Computed properties of Zn2Cr3AlSe8 (R-3m)

This crystal was built from Mn2Cr3AlSe8 (R-3m; itself a constructed crystal) by replacing Mn by Zn.

Method
VASP relaxed the cell in HSE06, with PBE PAW potentials (Al, Cr_pv, Zn, Se), a 500 eV cutoff, Gaussian smearing of 0.02 eV, 25% exact exchange screened at 0.2 1/Å, and energies, forces and stresses corrected to twice the k-points along each axis by r2SCAN's change. A copy was also relaxed with r2SCAN (VASP).

Computing times, on virtual CPUs of a shared Intel Xeon server
Method | k-points | One run
HSE06 (VASP) | 2×2×2 | not given
r2SCAN (VASP) | 5×5×5 | not given
HSE12 (VASP) | 2×2×2 | not given
PBEsol+DMFT (w2dynamics) | 6×6×6 | 15 min on 8 CPUs
One run is the wall time to compute the 14-atom cell from scratch, at fixed geometry with those k-points, plus any analysis of its bands, orbitals and charges, which differs between methods. Semilocal runs correct the energies, forces and stresses of HSE06 (VASP) and HSE12 (VASP) for a coarse k-mesh, and a single run's time leaves them out. DMFT's k-points and times are for primitive cells, which can have fewer atoms, and one run covers its bands and all the iterations of its loop.

The HSE06 k-mesh is coarse, which can put its gap about 0.05 eV off. Bulk Zn2Cr3AlSe8 was computed with parallel spins. At its relaxed geometry under PBEsol, one antiparallel start ends about 25 meV per magnetic atom higher, and no other order was tried.

Properties
Property | Method and value
Band gap (eV) | HSE06 gives 1.39, r2SCAN gives 0.88
Formation energy (eV/atom) | HSE06 gives −0.915, r2SCAN gives −0.886
Spin moment per atom (μB) | HSE06 gives 0.64, r2SCAN gives 0.64
Volume per atom (Å³) | HSE06 gives 21.01, r2SCAN gives 20.95

In HSE06 the valence edge is mainly Se p; the conduction edge is mainly Cr d. PBEsol in the program GPAW disagrees on the band gap, giving 0.15 eV. The machine-learned potential MACE-MPA-0 disagrees on the formation energy, giving −0.650 eV/atom. Dynamical mean-field theory (PBEsol+DMFT in w2dynamics; U = 4.5 eV and J = 0.7 eV on Cr d; a static U of 3 eV on Se p) describes the paramagnet at 600 K. Such results depend on U and J, and a gap is typically 0.6 eV off. The paramagnet is an insulator, whose states are 30% Cr d just below the gap and 54% just above. It has a gap of about 1.1 eV and unscreened d moments of up to 3.2 μB.

Stability
At 0 K, the machine-learned potential MACE-MPA-0 finds no imaginary vibration at the zone centre.

Structure
The crystal is trigonal (R-3m). Its primitive cell in extended XYZ format, in Å:
14
Lattice="3.7355 2.1567 6.0861 -3.7355 2.1567 6.0861 0 -4.3134 6.0861" pbc="T T T"
Al 0 0 0
Cr 0 -2.157 3.043
Cr 1.868 1.078 3.043
Cr -1.868 1.078 3.043
Zn 0 0 6.864
Zn 0 0 11.394
Se 0 0 4.387
Se 0 0 13.871
Se -2.018 1.165 7.668
Se 2.018 -1.165 10.59
Se 0 -2.33 7.668
Se 0 2.33 10.59
Se 2.018 1.165 7.668
Se -2.018 -1.165 10.59